CdTa3B8 (P6/mmm)

CdTa3B8 was modelled from MgTa3B8 (P6/mmm; itself a constructed crystal) by replacing Mg by Cd.

Method
We optimised the atoms and lattice with plane-wave PBEsol in our DFT code, keeping the symmetry. We then ran the hybrid HSE06 (our DFT code) on the result. For comparison we relaxed it with the machine-learned potential SevenNet-0 and r2SCAN-L (VASP).

Computing times, on virtual CPUs of a shared AMD EPYC server
Method | k-points | One run
PBEsol (our DFT code) | 13×13×3 | 18 s on 1 CPU
r2SCAN-L (VASP) | 13×13×3 | not given
r2SCAN (VASP) | 13×13×3 | not given
HSE06 (our DFT code) | 12×12×3 | 46 s on 6 CPUs
SevenNet-0 | n/a | under 1 s on 1 CPU
One run is the wall time to compute the 12-atom cell from scratch, at fixed geometry with those k-points, plus any analysis of its bands, orbitals and charges, which differs between methods.

A machine-learned potential finds that this structure, once disturbed, distorts and gains at least 20 meV per atom. HSE06 tends to make a metal's bands too wide and its moments too large, so a GGA is often nearer to measurement. r2SCAN-L is an orbital-free form of r2SCAN, which takes the density's Laplacian in place of the kinetic energy density. The density of states is a broadened average over interpolated bands, and can be 20% or more from the value at the Fermi level itself.

Structure
data_CdTa3B8
_symmetry_space_group_name_H-M 'P6/mmm'
_symmetry_Int_Tables_number 191
_cell_length_a 3.067
_cell_length_b 3.067
_cell_length_c 14.386
_cell_angle_alpha 90
_cell_angle_beta 90
_cell_angle_gamma 120
loop_
_atom_site_label
_atom_site_fract_x
_atom_site_fract_y
_atom_site_fract_z
B1 0.3333 0.6667 0.157
B2 0.3333 0.6667 0.3855
Cd1 0 0 0
Ta1 0 0 0.5
Ta2 0 0 0.2727

Properties
Formation energy (eV/atom): PBEsol gives −0.437, SevenNet-0 gives −0.463, r2SCAN-L gives −0.381
Volume per atom (Å³): PBEsol gives 9.77, SevenNet-0 gives 9.48, r2SCAN-L gives 10.62
Density of states within 0.4 eV of E_F (states/eV per atom): PBEsol gives 0.26, HSE06 gives 0.22, r2SCAN-L gives 0.26
Highest phonon at Γ (cm⁻¹): PBEsol gives 835, SevenNet-0 gives 692

It has no band gap in PBEsol, and the states at the Fermi level are mainly Ta d and B p. It has none in HSE06 either.

Stability
At 0 K, PBEsol finds it unstable against strain.